Relaxed structures from a DFT study of one Ti atom on free-standing monolayer 1H-MoS2 with O in place of one S of the upper face

They can include metastable forms and reference structures, such as a clean host or a free molecule. Learned potentials proposed many of the starting structures, and made any amorphous part.

A slab (Mo27OS53Ti), relaxed in r2SCAN+rVV10:
82
Lattice="14.2758 8.2421 0 -14.2758 8.2421 0 0 0 17" pbc="T T F"
S 11.033 8.212 6.55
S -1.648 13.692 6.55
S 4.733 2.733 6.644
S -1.567 2.793 6.58
S -9.53 5.501 6.632
S -6.359 5.489 6.621
S -3.183 5.491 6.614
S -0.001 5.482 6.632
S 3.15 5.475 6.636
S 6.317 5.482 6.616
S 9.479 5.474 6.591
S -7.96 8.234 6.636
S -4.776 8.227 6.616
S -1.598 8.23 6.614
S 1.573 8.233 6.621
S 4.737 8.236 6.616
S 7.903 8.241 6.605
S -6.37 10.973 6.616
S -3.188 10.967 6.605
S -0.014 10.981 6.608
S 3.163 10.983 6.614
S 6.328 10.986 6.614
S 9.502 10.983 6.608
S 1.635 13.732 6.58
S 0.033 0.02 6.668
S 1.575 2.662 6.731
S -11.183 8.276 6.731
Mo 11.075 6.395 8.123
Mo 12.609 9.151 8.055
Mo -0.047 14.588 8.055
Mo -3.179 3.652 8.158
Mo -0.009 3.666 8.204
Mo 3.172 3.666 8.217
Mo 6.331 3.656 8.182
Mo -7.939 6.399 8.187
Mo -4.768 6.398 8.175
Mo -1.598 6.404 8.176
Mo 1.571 6.411 8.187
Mo 4.743 6.409 8.178
Mo 7.91 6.404 8.159
Mo -6.355 9.146 8.178
Mo -3.187 9.144 8.169
Mo -9.516 9.157 8.217
Mo -0.015 9.153 8.17
Mo 3.157 9.157 8.175
Mo 6.325 9.153 8.169
Mo 9.495 9.151 8.158
Mo -4.775 11.891 8.159
Mo -1.605 11.89 8.158
Mo 1.573 11.906 8.158
Mo 4.747 11.899 8.176
Mo 7.918 11.896 8.17
Mo 3.17 14.644 8.204
Mo 1.523 0.88 8.393
S -1.589 2.676 9.699
S -6.348 5.478 9.734
S -3.18 5.474 9.728
S -0.019 5.505 9.747
S 6.336 5.495 9.729
S 9.505 5.488 9.7
S -7.918 8.227 9.75
S -4.766 8.229 9.731
S -1.601 8.237 9.729
S 1.569 8.248 9.734
S 4.743 8.243 9.731
S 7.912 8.235 9.717
S 11.1 8.218 9.724
S -6.349 10.983 9.729
S -3.188 10.978 9.717
S -0.012 10.987 9.715
S 3.15 10.995 9.728
S 6.333 10.98 9.729
S 9.508 10.982 9.715
S -1.609 13.747 9.724
S 4.757 13.716 9.747
S 1.522 13.77 9.699
S 1.588 2.827 9.789
S 4.765 2.752 9.765
S 3.165 5.515 9.75
S -11.034 8.205 9.789
Ti 13.567 7.833 10.13
O 0.719 0.416 10.45

A slab (Mo27OS53Ti, net moment 2 μB), relaxed in r2SCAN+rVV10:
82
Lattice="14.2758 8.2421 0 -14.2758 8.2421 0 0 0 17" pbc="T T F"
S -0.001 0.009 6.339
S -1.602 2.748 6.45
S 1.6 2.748 6.45
S -1.6 13.708 6.45
S 1.597 13.709 6.45
S -4.764 2.749 6.487
S 4.762 2.749 6.487
S -9.512 5.492 6.478
S -6.347 5.493 6.492
S -3.179 5.493 6.486
S -0.001 5.499 6.472
S 3.176 5.493 6.486
S 6.345 5.493 6.492
S 9.51 5.492 6.478
S -7.936 8.244 6.493
S -4.765 8.238 6.494
S -1.593 8.236 6.488
S 1.59 8.236 6.488
S 4.763 8.238 6.494
S 7.935 8.244 6.493
S -11.099 8.255 6.454
S 11.098 8.255 6.455
S -6.347 10.986 6.494
S -3.173 10.978 6.485
S -0.001 10.963 6.471
S 3.17 10.978 6.484
S 6.345 10.986 6.494
Mo -0.002 14.698 7.909
Mo -1.557 0.909 7.969
Mo 1.556 0.909 7.968
Mo -0.001 3.65 8.008
Mo -6.345 3.662 8.048
Mo -3.167 3.656 8.035
Mo 3.165 3.656 8.034
Mo 6.343 3.662 8.048
Mo -11.103 6.431 8.015
Mo -7.937 6.408 8.044
Mo -4.761 6.405 8.049
Mo -1.588 6.401 8.038
Mo 1.586 6.401 8.038
Mo 4.758 6.406 8.048
Mo 7.935 6.408 8.043
Mo 11.102 6.43 8.015
Mo -0.001 9.147 8.042
Mo -9.536 9.162 8.04
Mo -6.35 9.156 8.05
Mo -3.176 9.153 8.047
Mo 3.174 9.153 8.046
Mo 6.348 9.156 8.049
Mo 9.534 9.162 8.04
Mo -4.755 11.905 8.042
Mo -1.568 11.881 8.021
Mo 1.565 11.882 8.021
Mo 4.753 11.905 8.042
O 0 0.075 9.129
S -4.749 2.746 9.598
S -1.56 2.703 9.563
S 1.558 2.703 9.562
S 4.747 2.747 9.597
S -9.534 5.503 9.586
S -6.35 5.494 9.603
S -3.167 5.482 9.597
S -0.001 5.471 9.582
S 3.165 5.482 9.597
S 6.348 5.494 9.603
S 9.532 5.503 9.586
S -11.167 8.248 9.576
S -7.948 8.242 9.598
S -4.763 8.239 9.605
S -1.588 8.229 9.598
S 1.586 8.229 9.597
S 4.76 8.239 9.604
S 7.946 8.242 9.598
S 11.165 8.248 9.576
S -6.343 10.99 9.601
S -3.162 10.995 9.593
S -0.001 10.976 9.597
S 3.16 10.995 9.593
S 6.34 10.99 9.601
S -1.557 13.794 9.583
S 1.554 13.795 9.581
Ti -0.002 15.348 10.661

A slab (Mo27OS53Ti), relaxed in r2SCAN+rVV10:
82
Lattice="14.2758 8.2421 0 -14.2758 8.2421 0 0 0 17" pbc="T T F"
S -1.596 2.828 6.55
S 1.593 2.828 6.55
S -4.761 2.769 6.608
S 4.758 2.769 6.608
S -9.529 5.508 6.631
S -6.351 5.517 6.614
S -3.186 5.525 6.605
S -0.001 5.544 6.591
S 3.184 5.525 6.605
S 6.349 5.517 6.614
S 9.526 5.508 6.631
S -11.076 8.208 6.58
S 11.073 8.208 6.58
S -7.931 8.259 6.614
S -4.765 8.27 6.616
S -1.59 8.278 6.615
S 1.588 8.278 6.615
S 4.762 8.27 6.616
S 7.929 8.259 6.614
S -6.344 11.01 6.62
S -3.167 11.024 6.636
S -0.001 11.025 6.643
S 3.165 11.024 6.636
S 6.342 11.01 6.62
S -1.519 13.794 6.731
S 1.516 13.794 6.731
S -0.001 16.451 6.668
Mo -1.62 0.994 8.055
Mo 1.618 0.994 8.055
Mo -0.001 3.701 8.123
Mo -6.343 3.684 8.17
Mo -3.178 3.692 8.158
Mo 3.175 3.692 8.158
Mo 6.341 3.684 8.17
Mo -11.097 6.422 8.203
Mo -7.932 6.429 8.175
Mo -4.765 6.436 8.169
Mo -1.592 6.437 8.159
Mo 1.589 6.437 8.159
Mo 4.763 6.436 8.169
Mo 7.93 6.429 8.175
Mo 11.095 6.422 8.203
Mo -9.525 9.175 8.158
Mo -6.353 9.177 8.175
Mo -3.18 9.178 8.178
Mo -0.001 9.179 8.181
Mo 3.177 9.178 8.178
Mo 6.35 9.178 8.175
Mo 9.523 9.175 8.158
Mo -4.767 11.923 8.187
Mo -1.59 11.91 8.216
Mo 1.587 11.91 8.216
Mo 4.765 11.923 8.187
Mo -0.001 14.731 8.393
S -4.757 2.764 9.715
S -1.567 2.768 9.724
S 1.565 2.768 9.724
S 4.755 2.764 9.715
S -9.5 5.512 9.747
S -6.343 5.515 9.729
S -3.176 5.52 9.717
S -0.001 5.514 9.699
S 3.174 5.52 9.717
S 6.341 5.515 9.729
S 9.498 5.512 9.747
S -11.165 8.286 9.699
S -7.947 8.264 9.727
S -4.768 8.261 9.731
S -1.592 8.255 9.728
S 1.589 8.255 9.728
S 4.766 8.261 9.731
S 7.945 8.264 9.727
S 11.163 8.286 9.699
S -6.359 11.006 9.734
S -3.194 10.991 9.75
S 3.192 10.991 9.75
S 6.357 11.006 9.734
S -0.001 10.988 9.765
S -1.655 13.701 9.788
S 1.653 13.701 9.788
Ti -0.001 0.823 10.13
O -0.001 15.658 10.45

A slab (Mo27OS53Ti, net moment 2 μB), relaxed in r2SCAN+rVV10:
82
Lattice="14.2758 8.2421 0 -14.2758 8.2421 0 0 0 17" pbc="T T F"
Ti 12.609 9.19 6.171
S -14.195 8.215 7.371
S 11.023 8.222 7.568
S -1.573 13.711 7.646
S 1.613 2.746 7.654
S -4.779 2.759 7.685
S -1.597 2.774 7.651
S -9.515 5.493 7.694
S -6.351 5.504 7.711
S -3.184 5.51 7.703
S 0.01 5.514 7.691
S 3.177 5.498 7.708
S 6.341 5.494 7.713
S -7.932 8.245 7.711
S -4.764 8.248 7.719
S -1.588 8.245 7.714
S 1.589 8.247 7.714
S 4.753 8.242 7.72
S 7.907 8.241 7.698
S -11.085 8.254 7.658
S -9.506 10.994 7.702
S -6.349 10.985 7.715
S -3.175 10.983 7.707
S 0.004 10.977 7.7
S 3.169 10.988 7.709
S 6.334 10.99 7.711
S -4.77 13.719 7.69
S 1.578 13.721 7.663
Mo -1.523 0.888 9.159
Mo 3.17 3.65 9.247
Mo -3.187 3.659 9.236
Mo 0.024 3.653 9.216
Mo -11.121 6.423 9.22
Mo -12.735 9.125 9.156
Mo 9.513 9.167 9.23
Mo -1.576 11.913 9.243
Mo -3.146 14.636 9.215
Mo -0.011 14.709 9.162
Mo -6.35 3.665 9.258
Mo 6.344 3.663 9.27
Mo -7.943 6.414 9.263
Mo -4.762 6.413 9.27
Mo -1.585 6.404 9.259
Mo 1.588 6.41 9.263
Mo 4.757 6.407 9.273
Mo 7.935 6.413 9.256
Mo -9.532 9.161 9.252
Mo -6.352 9.159 9.274
Mo -3.173 9.161 9.272
Mo 0.001 9.158 9.268
Mo 3.169 9.163 9.274
Mo 6.342 9.159 9.269
Mo -4.758 11.906 9.263
Mo 1.577 11.917 9.251
Mo 4.749 11.912 9.263
O 14.27 8.239 10.189
S -1.554 2.688 10.746
S 11.179 8.248 10.734
S 1.558 2.68 10.768
S 4.744 2.741 10.816
S -9.551 5.513 10.805
S -6.354 5.494 10.821
S -3.168 5.477 10.813
S 0.003 5.465 10.802
S 3.164 5.474 10.819
S 6.353 5.498 10.823
S 9.547 5.511 10.8
S -11.182 8.249 10.773
S -7.956 8.244 10.822
S -4.761 8.243 10.83
S -1.585 8.235 10.822
S 1.584 8.239 10.827
S 4.758 8.243 10.829
S 7.953 8.246 10.811
S -6.344 10.994 10.827
S -3.159 11.007 10.817
S -0.002 11.006 10.813
S 3.158 11.01 10.821
S 6.341 10.996 10.821
S 9.527 10.982 10.803
S -1.545 13.792 10.767
S 1.539 13.801 10.77

A slab (Mo27OS53Ti), relaxed in r2SCAN+rVV10:
82
Lattice="14.2758 8.2421 0 -14.2758 8.2421 0 0 0 17" pbc="T T F"
Ti -0.001 1.712 6.376
S -0.002 16.104 6.843
S -1.716 2.791 7.338
S 1.714 2.792 7.338
S -11.08 8.265 7.429
S 11.078 8.265 7.429
S -1.601 13.666 7.411
S 1.598 13.666 7.411
S -9.502 5.487 7.466
S -6.356 5.509 7.504
S -3.201 5.539 7.482
S -0.001 5.497 7.481
S 3.199 5.539 7.482
S 6.354 5.509 7.504
S 9.5 5.487 7.466
S -1.593 8.247 7.501
S 1.59 8.247 7.501
S -7.929 8.253 7.496
S -4.77 8.257 7.512
S 4.767 8.257 7.512
S 7.927 8.253 7.496
S -9.474 11.007 7.484
S -6.341 10.993 7.504
S -3.178 10.977 7.494
S -0.001 10.959 7.482
S 3.175 10.977 7.494
S 6.339 10.993 7.504
S 9.472 11.007 7.484
Mo -1.54 0.96 8.883
Mo 1.537 0.96 8.883
Mo -0.001 14.687 8.869
Mo -0.001 3.605 8.983
Mo -3.203 3.693 9.016
Mo 3.201 3.693 9.016
Mo -7.949 6.422 9.05
Mo -1.597 6.409 9.043
Mo 1.595 6.409 9.043
Mo 7.946 6.422 9.05
Mo -9.534 9.169 9.031
Mo 9.531 9.169 9.031
Mo -4.751 11.914 9.049
Mo -1.577 11.903 9.027
Mo 1.575 11.903 9.027
Mo 4.749 11.914 9.048
Mo -3.151 14.65 8.971
Mo 3.148 14.65 8.971
Mo -6.359 3.676 9.059
Mo 6.357 3.676 9.059
Mo -4.772 6.424 9.062
Mo 4.769 6.424 9.062
Mo -6.355 9.168 9.067
Mo -3.174 9.162 9.064
Mo -0.001 9.151 9.056
Mo 3.172 9.162 9.064
Mo 6.352 9.168 9.067
O -0.001 0.049 9.82
S -1.577 2.688 10.505
S 1.576 2.688 10.505
S -11.214 8.238 10.516
S 11.211 8.238 10.516
S -1.528 13.811 10.514
S 1.526 13.811 10.514
S -4.749 2.75 10.596
S 4.747 2.75 10.596
S -0.001 5.434 10.56
S -6.365 5.508 10.616
S -3.173 5.491 10.603
S 3.171 5.492 10.603
S 6.363 5.508 10.616
S 9.568 5.523 10.579
S -1.586 8.23 10.613
S 1.583 8.23 10.613
S -7.969 8.253 10.609
S -4.767 8.252 10.624
S 4.765 8.253 10.624
S 7.966 8.253 10.609
S -6.336 11.006 10.618
S -3.157 11.012 10.608
S -0.001 11.001 10.599
S 3.155 11.012 10.607
S 6.333 11.006 10.617
S 4.705 13.765 10.579

A slab (Mo27OS53Ti, net moment 2 μB), relaxed in r2SCAN+rVV10:
82
Lattice="14.2758 8.2421 0 -14.2758 8.2421 0 0 0 17" pbc="T T F"
Ti -0.001 1.709 6.374
S -0.001 16.101 6.842
S -1.716 2.791 7.336
S 1.714 2.791 7.336
S -11.079 8.264 7.428
S 11.077 8.263 7.428
S -1.601 13.664 7.411
S 1.598 13.664 7.411
S -9.502 5.485 7.467
S -6.356 5.508 7.505
S -3.201 5.539 7.484
S -0.001 5.497 7.482
S 3.199 5.539 7.484
S 6.354 5.508 7.505
S 9.499 5.485 7.467
S -1.592 8.246 7.504
S 1.59 8.246 7.504
S -7.928 8.252 7.497
S -4.769 8.256 7.515
S 4.767 8.256 7.515
S 7.926 8.252 7.497
S -9.474 11.006 7.485
S -6.341 10.991 7.506
S -3.178 10.975 7.496
S -0.001 10.957 7.484
S 3.175 10.975 7.496
S 6.339 10.991 7.506
S 9.472 11.006 7.485
Mo -1.54 0.957 8.881
Mo 1.537 0.958 8.881
Mo -0.001 14.685 8.868
Mo -0.001 3.603 8.981
Mo -3.203 3.692 9.016
Mo 3.201 3.691 9.016
Mo -1.598 6.407 9.045
Mo 1.595 6.407 9.045
Mo -9.533 9.168 9.031
Mo 9.531 9.168 9.031
Mo -1.577 11.901 9.028
Mo 1.575 11.901 9.028
Mo 4.749 11.912 9.05
Mo -3.15 14.649 8.97
Mo 3.148 14.649 8.97
Mo -6.359 3.674 9.06
Mo 6.356 3.674 9.06
Mo -7.948 6.421 9.051
Mo -4.772 6.422 9.064
Mo 4.769 6.423 9.064
Mo 7.946 6.421 9.051
Mo -6.355 9.167 9.069
Mo -3.174 9.161 9.067
Mo -0.001 9.15 9.059
Mo 3.172 9.161 9.067
Mo 6.353 9.167 9.069
Mo -4.751 11.912 9.05
O -0.001 0.046 9.819
S -1.577 2.685 10.503
S 1.575 2.685 10.504
S -11.214 8.237 10.514
S 11.212 8.237 10.514
S -1.528 13.811 10.514
S 1.526 13.811 10.514
S -4.748 2.748 10.596
S 4.746 2.748 10.596
S -0.001 5.43 10.561
S -6.365 5.506 10.618
S -3.173 5.489 10.605
S 3.171 5.489 10.605
S 6.363 5.506 10.618
S -1.586 8.228 10.616
S 1.584 8.228 10.616
S -7.969 8.252 10.61
S -4.767 8.251 10.626
S 4.765 8.251 10.626
S 7.967 8.252 10.61
S -6.336 11.005 10.619
S -3.157 11.011 10.61
S -0.001 11.001 10.602
S 3.155 11.011 10.61
S 6.334 11.005 10.619
S -4.707 13.764 10.58
S 4.705 13.764 10.58

A slab (Mo27OS53Ti), relaxed in r2SCAN+rVV10:
82
Lattice="14.2758 8.2421 0 -14.2758 8.2421 0 0 0 17" pbc="T T F"
S 4.776 2.757 6.625
S 1.574 2.867 6.583
S 3.178 5.544 6.642
S 6.345 5.51 6.647
S -11.004 8.173 6.582
S -7.886 8.224 6.643
S -6.331 10.983 6.647
S 0.04 0.025 6.74
S -1.597 2.701 6.725
S -4.746 2.752 6.7
S -6.329 5.484 6.684
S -3.161 5.466 6.704
S -0.013 5.508 6.68
S 9.516 5.495 6.655
S -4.734 8.222 6.672
S -1.576 8.239 6.687
S 1.583 8.262 6.683
S 4.753 8.274 6.671
S 7.93 8.255 6.67
S 11.117 8.256 6.695
S -3.162 10.983 6.67
S 0.01 10.999 6.699
S 3.153 11.015 6.703
S 6.347 11.001 6.687
S -1.568 13.743 6.694
S 4.764 13.72 6.679
S 1.54 13.753 6.724
Mo -12.501 9.265 8.043
Mo -6.34 3.662 8.25
Mo -0.009 3.675 8.232
Mo 3.185 3.707 8.174
Mo 6.352 3.667 8.191
Mo -7.919 6.41 8.227
Mo -4.748 6.401 8.244
Mo 1.591 6.422 8.226
Mo 4.763 6.431 8.211
Mo 7.927 6.411 8.212
Mo 11.085 6.401 8.23
Mo -9.474 9.148 8.176
Mo -6.325 9.152 8.212
Mo -3.166 9.154 8.233
Mo 0.001 9.164 8.249
Mo 3.168 9.173 8.243
Mo 6.343 9.166 8.233
Mo 9.506 9.156 8.243
Mo -4.76 11.903 8.212
Mo -1.594 11.898 8.242
Mo 4.76 11.909 8.25
Mo 3.179 14.641 8.23
Mo -3.164 3.642 8.276
Mo -1.583 6.411 8.25
Mo 12.681 9.108 8.287
Mo 1.571 11.924 8.275
Mo -0.048 14.673 8.287
S 4.765 2.752 9.729
O 13.791 7.962 9.713
S -1.551 2.703 9.83
S 1.594 2.762 9.77
S -9.505 5.501 9.792
S -6.343 5.499 9.798
S -3.166 5.491 9.812
S 0.011 5.504 9.792
S 3.188 5.504 9.764
S 6.342 5.49 9.759
S 9.497 5.484 9.776
S -11.088 8.243 9.769
S -4.754 8.242 9.787
S -1.587 8.246 9.802
S 1.591 8.242 9.797
S 4.76 8.247 9.786
S 7.916 8.23 9.785
S 11.052 8.22 9.803
S -7.915 8.252 9.765
S -6.351 10.991 9.759
S -3.19 10.984 9.785
S -0.013 10.99 9.814
S 3.171 10.998 9.811
S 6.347 10.987 9.802
S 9.51 10.978 9.814
S -1.631 13.705 9.802
S 1.564 13.792 9.829
Ti 0.936 0.543 10.418

A slab (Mo27OS53Ti, net moment 2 μB), relaxed in r2SCAN+rVV10:
82
Lattice="14.2758 8.2421 0 -14.2758 8.2421 0 0 0 17" pbc="T T F"
S -1.779 13.581 6.828
S -0.136 16.305 6.815
S -1.539 2.687 6.946
S 1.659 2.987 6.945
S -6.282 5.42 6.945
S 9.406 5.434 6.909
S 3.158 5.795 6.885
S -7.787 8.109 6.868
S -4.727 8.172 6.946
S 7.897 8.22 6.932
S 11.035 8.198 6.902
S -6.418 10.946 6.947
S -3.255 10.911 6.925
S 9.55 10.947 6.941
S -0.042 11.001 6.947
S 6.373 10.982 6.946
S 4.821 13.675 6.92
S 4.649 2.708 7.03
S -3.132 5.44 6.961
S 0.01 5.534 6.987
S 6.279 5.487 6.957
S -11.11 8.172 7.003
S -1.588 8.231 6.954
S 4.753 8.339 6.96
S 1.552 8.358 6.961
S 3.153 11.035 6.965
S 1.531 13.725 6.964
Mo 12.64 9.048 8.445
Mo -0.305 14.486 8.411
Mo -3.273 14.572 8.445
Mo -3.13 3.591 8.505
Mo -0.006 3.675 8.526
Mo 6.302 3.656 8.513
Mo 3.12 4.17 8.54
Mo -7.856 6.327 8.511
Mo -4.721 6.345 8.512
Mo -1.583 6.412 8.522
Mo 7.874 6.389 8.491
Mo 4.75 6.53 8.525
Mo 1.578 6.569 8.533
Mo -9.204 8.911 8.524
Mo -6.308 9.089 8.503
Mo -3.186 9.112 8.505
Mo 9.493 9.108 8.484
Mo -0.042 9.205 8.52
Mo 3.153 9.235 8.528
Mo 6.359 9.18 8.509
Mo -1.697 11.85 8.48
Mo -4.829 11.851 8.485
Mo 1.537 11.933 8.509
Mo 4.792 11.895 8.514
Mo 7.975 11.855 8.507
Mo 3.285 14.534 8.51
Mo 2.892 1.758 8.554
Ti -13.059 8.196 8.716
O -0.373 16.205 9.641
S -1.54 2.62 10.042
S 4.669 2.718 10.032
S 11.067 8.166 10.013
S -4.831 13.691 10.034
S 1.471 13.825 9.998
S 1.63 2.972 10.143
S -6.281 5.414 10.075
S -3.139 5.428 10.068
S -0.002 5.532 10.069
S 6.31 5.492 10.063
S -10.976 8.148 10.114
S -4.725 8.181 10.068
S -1.601 8.242 10.079
S 7.922 8.214 10.058
S 4.77 8.345 10.083
S 1.544 8.37 10.097
S -3.249 10.938 10.054
S 9.554 10.924 10.056
S -6.394 10.953 10.053
S -0.066 11.033 10.062
S 6.381 10.981 10.074
S 3.148 11.055 10.075
S -1.762 13.645 10.058
S 4.821 13.674 10.102
S 3.164 5.805 10.185
S -7.757 8.109 10.152

A slab (Mo27OS53Ti, net moment 4 μB), relaxed in r2SCAN+rVV10:
82
Lattice="14.2758 8.2421 0 -14.2758 8.2421 0 0 0 17" pbc="T T F"
S -0.714 0.419 6.208
S -1.608 2.883 7.479
Ti -13.468 7.784 7.455
S 10.981 8.203 7.479
S -4.779 2.766 7.605
S 1.688 2.826 7.599
S -3.179 5.523 7.623
S 0.027 5.552 7.611
S -11.071 8.236 7.578
S 7.909 8.243 7.623
S -1.599 13.619 7.598
S -4.79 13.694 7.611
S 1.613 13.722 7.577
S 4.785 2.783 7.671
S -9.495 5.489 7.657
S -6.347 5.501 7.658
S 3.209 5.547 7.652
S 6.346 5.5 7.654
S -7.914 8.249 7.665
S -4.762 8.228 7.665
S -1.585 8.248 7.653
S 1.604 8.259 7.66
S 4.775 8.261 7.664
S -3.195 10.941 7.651
S -6.346 10.975 7.661
S -0.013 10.959 7.669
S 3.181 10.982 7.664
S 6.344 10.998 7.658
Mo -1.557 0.905 8.762
Mo -3.151 3.659 9.133
Mo 0.032 3.679 9.106
Mo 9.537 9.151 9.133
Mo -3.165 14.626 9.106
Mo 1.772 1.113 9.226
Mo -6.335 3.664 9.202
Mo 3.206 3.743 9.223
Mo 6.364 3.675 9.22
Mo -11.074 6.4 9.198
Mo -7.927 6.414 9.221
Mo -4.753 6.396 9.213
Mo -1.581 6.41 9.185
Mo 1.608 6.431 9.206
Mo 4.781 6.439 9.222
Mo 7.94 6.416 9.186
Mo -3.18 9.134 9.222
Mo 0.005 9.145 9.219
Mo -9.501 9.176 9.207
Mo -6.337 9.151 9.225
Mo 3.187 9.164 9.224
Mo 6.366 9.169 9.213
Mo -1.634 11.846 9.221
Mo -4.76 11.886 9.206
Mo 1.584 11.892 9.206
Mo 4.763 11.909 9.221
Mo -0.073 14.404 9.224
O -14.157 8.18 9.457
S -1.511 2.573 10.54
S 11.298 8.273 10.54
S -4.705 2.723 10.712
S -3.142 5.446 10.739
S -0.003 5.467 10.716
S 9.546 5.521 10.716
S 7.994 8.25 10.739
S 4.774 2.768 10.771
S 1.561 2.859 10.793
S -9.516 5.5 10.776
S -6.334 5.483 10.773
S 3.193 5.55 10.787
S 6.376 5.515 10.769
S -11.088 8.243 10.774
S -4.758 8.215 10.782
S -1.582 8.214 10.768
S 1.595 8.242 10.777
S -7.933 8.255 10.778
S 4.788 8.265 10.781
S -6.334 10.991 10.779
S -3.203 10.954 10.787
S -0.005 10.975 10.77
S 3.166 10.995 10.776
S 6.365 10.996 10.772
S -1.69 13.712 10.791
S 1.597 13.733 10.772

A slab (Mo27OS53Ti, net moment 2 μB), relaxed in r2SCAN+rVV10:
82
Lattice="14.2758 8.2421 0 -14.2758 8.2421 0 0 0 17" pbc="T T F"
S -0.087 0.46 6.391
S -1.709 2.962 6.734
S 10.952 8.285 6.72
S -1.733 13.565 6.669
S 1.626 2.836 6.81
S -4.845 2.802 6.863
S 3.173 5.482 6.942
S -3.232 5.603 6.897
S -0.019 5.584 6.875
S 7.855 8.204 6.891
S -4.824 13.694 6.875
S 6.316 5.427 6.95
S -6.377 5.524 6.979
S 1.584 8.25 6.986
S 4.747 8.198 6.959
S -4.806 8.285 6.993
S -1.607 8.293 6.971
S -9.534 10.9 6.996
S -6.37 10.96 6.994
S -3.166 10.965 6.976
S 6.307 10.967 6.989
S -11.149 8.08 7.102
S -7.996 8.231 7.055
S 0.082 10.98 7.055
S 3.175 10.971 7.083
S 4.76 13.673 7.085
S 1.486 13.781 7.621
Ti -0.449 15.161 7.72
Mo -1.738 1.083 8.168
Mo 1.401 1.032 8.339
Mo 11.071 6.468 8.313
Mo -3.229 3.737 8.397
Mo -0.049 3.707 8.355
Mo 9.47 9.171 8.379
Mo 3.14 3.641 8.486
Mo -4.774 6.441 8.521
Mo -1.617 6.432 8.472
Mo 1.57 6.392 8.491
Mo 4.758 6.364 8.511
Mo 7.919 6.382 8.467
Mo 6.346 9.106 8.507
Mo -3.201 9.172 8.548
Mo -7.958 11.872 8.542
Mo -4.754 11.917 8.507
Mo -1.552 11.866 8.512
Mo 7.924 11.9 8.5
Mo -7.905 6.381 8.601
Mo -9.603 9.116 8.592
Mo -0.015 9.133 8.565
Mo 3.207 9.084 8.56
Mo -6.379 9.16 8.578
Mo 4.808 11.835 8.635
Mo 1.643 11.696 8.769
Mo 3.388 14.488 8.827
O -0.237 0.231 9.248
Mo 0.921 15.097 9.622
S 11.134 8.305 9.846
S -1.334 13.971 9.809
S -1.637 2.753 9.876
S 1.454 2.746 9.963
S -3.179 5.492 10.029
S -0.042 5.459 9.994
S 9.594 5.555 9.985
S 7.975 8.216 10.01
S 9.538 10.971 9.98
S 4.69 2.731 10.096
S -6.282 5.465 10.099
S 3.143 5.454 10.053
S 6.359 5.474 10.066
S -7.976 8.244 10.143
S -4.775 8.25 10.112
S -1.62 8.207 10.085
S 1.579 8.17 10.093
S 4.8 8.155 10.088
S 6.432 10.899 10.106
S -6.34 11.016 10.098
S -3.166 11.037 10.082
S -11.405 8.219 10.173
S 3.289 10.781 10.217
S -0.08 10.913 10.179
S -9.282 5.372 10.278
S 2.025 13.313 10.609

A slab (Mo27OS53Ti, net moment 2 μB), relaxed in r2SCAN+rVV10:
82
Lattice="14.2758 8.2421 0 -14.2758 8.2421 0 0 0 17" pbc="T T F"
S -0.26 16.325 6.701
S -1.634 2.719 7.001
S 3.149 5.736 6.98
S -7.726 8.088 6.98
S 7.871 8.21 7.045
S 10.969 8.188 6.969
S -3.223 10.94 7.046
S 9.497 10.94 7.035
S -0.046 10.984 7.035
S -1.693 13.634 6.969
S -4.841 13.68 7.033
S 1.546 13.697 7
S 1.575 2.819 7.063
S -6.288 5.411 7.053
S -3.162 5.457 7.052
S -0.014 5.518 7.058
S 6.294 5.47 7.084
S -11.04 8.184 7.063
S -4.706 8.188 7.067
S -1.592 8.232 7.052
S 1.549 8.32 7.053
S 4.746 8.301 7.066
S -6.384 10.945 7.084
S -9.57 10.951 7.127
S 3.153 11.004 7.052
S 6.341 10.977 7.052
S 4.779 13.701 7.057
Ti -13.254 8.823 8.424
Mo 12.581 9.059 8.475
Mo -3.237 14.606 8.548
Mo -0.132 14.595 8.475
Mo -3.185 3.602 8.589
Mo -0.085 3.658 8.585
Mo 3.115 4.14 8.649
Mo -7.841 6.322 8.623
Mo -4.726 6.349 8.622
Mo -1.592 6.405 8.611
Mo 7.886 6.389 8.612
Mo 1.562 6.52 8.623
Mo 4.737 6.495 8.637
Mo -9.125 8.857 8.648
Mo -6.275 9.084 8.637
Mo -3.16 9.129 8.621
Mo 9.469 9.107 8.588
Mo -0.036 9.187 8.613
Mo 3.143 9.203 8.622
Mo 6.333 9.17 8.621
Mo 7.946 11.847 8.613
Mo -7.941 11.891 8.648
Mo -4.792 11.864 8.613
Mo -1.647 11.876 8.588
Mo 1.534 11.912 8.589
Mo 4.758 11.889 8.611
Mo 3.133 14.568 8.585
Mo -11.223 9.996 8.657
O -0.242 16.335 9.593
S -1.604 2.62 10.104
S 11.08 8.183 10.112
S -4.785 13.713 10.148
S -1.641 13.733 10.112
S 1.475 13.772 10.103
S 1.541 2.829 10.163
S -6.286 5.398 10.187
S -3.149 5.427 10.166
S -0.027 5.489 10.154
S 6.319 5.491 10.184
S -11.048 8.149 10.162
S -4.691 8.183 10.19
S -1.585 8.229 10.18
S 7.908 8.217 10.172
S 1.54 8.329 10.187
S 4.748 8.317 10.189
S 9.524 10.921 10.159
S -9.558 10.957 10.192
S -6.353 10.956 10.184
S -3.198 10.969 10.172
S -0.048 11.017 10.159
S 3.133 11.031 10.165
S 6.341 10.984 10.18
S 4.747 13.704 10.154
S 3.139 5.751 10.299
S -7.718 8.072 10.299
